Relaxed surfaces of ZnGa2Li6 (Cmcm)

Miller indices refer to the conventional cell with roughly a = 4.5 Å, b = 9.4 Å, c = 12.9 Å. A slab's termination, or an adsorbate's site, needn't be the most stable one. Unless it was free, the lattice is the bulk crystal's, which may come from another functional.

A (110) slab (8 Ga, 24 Li and 4 Zn atoms), relaxed in RPBE with the first 18 atoms held:
36
Lattice="5.3084 0 0 0 13.3566 0 0 0 21.6774" pbc="T T F"
Zn 3.97 3.339 9.079
Ga 3.994 7.784 9.09
Ga 3.994 12.251 9.09
Li 0.106 1.153 9.771
Li 0.106 5.525 9.771
Li 0.1 10.017 9.769
Li 1.645 3.339 10.509
Li 1.575 7.738 10.475
Li 1.575 12.297 10.475
Li 3.091 1.059 11.202
Li 3.091 5.619 11.202
Li 3.02 10.017 11.168
Li 4.565 3.339 11.909
Li 4.559 7.831 11.906
Li 4.559 12.203 11.906
Ga 0.672 1.106 12.587
Ga 0.672 5.573 12.587
Zn 0.696 10.017 12.599
Li 4.801 1.048 7.193
Li 4.801 5.63 7.193
Li 4.749 10.017 7.212
Li 1.451 3.339 7.711
Li 1.424 7.814 7.747
Li 1.424 12.221 7.747
Ga 2.55 1.11 8.579
Ga 2.55 5.568 8.579
Zn 2.539 10.017 8.627
Zn 2.126 3.339 13.05
Ga 2.115 7.789 13.099
Ga 2.115 12.246 13.099
Li 3.242 1.136 13.931
Li 3.242 5.543 13.931
Li 3.214 10.017 13.967
Li 5.224 3.339 14.465
Li 5.172 7.727 14.484
Li 5.172 12.308 14.484

A (110) slab with O added as an adsorbate (8 Ga, 24 Li, 1 O and 4 Zn atoms), relaxed in RPBE with the first 21 atoms held:
37
Lattice="5.3084 0 0 0 13.3566 0 0 0 21.6774" pbc="T T F"
Li 4.801 1.048 5.943
Li 4.801 5.63 5.943
Li 4.749 10.017 5.962
Li 1.451 3.339 6.461
Li 1.424 7.814 6.497
Li 1.424 12.221 6.497
Ga 2.55 1.11 7.329
Ga 2.55 5.568 7.329
Zn 2.539 10.017 7.377
Zn 3.97 3.339 7.829
Ga 3.994 7.784 7.84
Ga 3.994 12.251 7.84
Li 0.106 1.153 8.521
Li 0.106 5.525 8.521
Li 0.1 10.017 8.519
Li 1.575 7.738 9.225
Li 1.575 12.297 9.225
Li 1.645 3.339 9.259
Li 3.02 10.017 9.918
Li 3.091 1.059 9.952
Li 3.091 5.619 9.952
Li 4.615 7.87 10.633
Li 4.615 12.164 10.634
Li 4.528 3.339 11.092
Ga 0.715 1.004 11.382
Ga 0.717 5.675 11.38
Zn 0.798 10.017 11.62
Zn 1.845 3.341 11.813
Ga 2.228 7.734 11.982
Ga 2.226 12.298 11.981
Li 3.354 10.017 12.72
Li 3.328 1.449 12.778
Li 3.339 5.225 12.782
O 3.543 3.336 12.869
Li 5.11 7.678 13.205
Li 5.108 12.359 13.206
Li 5.182 3.32 13.547

A (110) slab with O added as an adsorbate (8 Ga, 24 Li, 1 O and 4 Zn atoms), relaxed in RPBE with the first 21 atoms held:
37
Lattice="5.3084 0 0 0 13.3566 0 0 0 21.6774" pbc="T T F"
Li 4.801 1.048 5.943
Li 4.801 5.63 5.943
Li 4.749 10.017 5.962
Li 1.451 3.339 6.461
Li 1.424 7.814 6.497
Li 1.424 12.221 6.497
Ga 2.55 1.11 7.329
Ga 2.55 5.568 7.329
Zn 2.539 10.017 7.377
Zn 3.97 3.339 7.829
Ga 3.994 7.784 7.84
Ga 3.994 12.251 7.84
Li 0.106 1.153 8.521
Li 0.106 5.525 8.521
Li 0.1 10.017 8.519
Li 1.575 7.738 9.225
Li 1.575 12.297 9.225
Li 1.645 3.339 9.259
Li 3.02 10.017 9.918
Li 3.091 1.059 9.952
Li 3.091 5.619 9.952
Li 4.626 3.331 10.631
Li 4.623 12.207 10.631
Li 4.465 7.852 11.081
Ga 0.697 5.485 11.418
Ga 0.776 1.131 11.531
Zn 0.764 10.145 11.49
Ga 1.852 7.823 11.782
Zn 2.266 3.436 11.925
Ga 2.257 12.22 11.964
Li 3.38 1.16 12.672
Li 3.327 5.884 12.773
Li 3.353 9.723 12.828
O 3.492 7.804 12.894
Li 5.188 3.417 13.19
Li 5.151 12.254 13.216
Li 5.158 7.721 13.539

A (110) slab (8 Ga, 24 Li and 4 Zn atoms), relaxed in RPBE with the first 21 atoms held:
36
Lattice="5.3084 0 0 0 13.3566 0 0 0 21.6774" pbc="T T F"
Li 4.801 1.048 5.943
Li 4.801 5.63 5.943
Li 4.749 10.017 5.962
Li 1.451 3.339 6.461
Li 1.424 7.814 6.497
Li 1.424 12.221 6.497
Ga 2.55 1.11 7.329
Ga 2.55 5.568 7.329
Zn 2.539 10.017 7.377
Zn 3.97 3.339 7.829
Ga 3.994 7.784 7.84
Ga 3.994 12.251 7.84
Li 0.106 1.153 8.521
Li 0.106 5.525 8.521
Li 0.1 10.017 8.519
Li 1.575 7.738 9.225
Li 1.575 12.297 9.225
Li 1.645 3.339 9.259
Li 3.02 10.017 9.918
Li 3.091 1.059 9.952
Li 3.091 5.619 9.952
Li 4.656 3.339 10.685
Li 4.638 7.861 10.702
Li 4.638 12.174 10.702
Ga 0.746 1.105 11.515
Ga 0.746 5.573 11.516
Zn 0.768 10.017 11.684
Zn 2.2 3.339 11.812
Ga 2.187 7.803 11.89
Ga 2.186 12.232 11.89
Li 3.361 1.134 12.676
Li 3.362 5.544 12.676
Li 3.359 10.018 12.744
Li 5.303 3.339 13.271
Li 5.241 7.735 13.298
Li 5.242 12.3 13.297
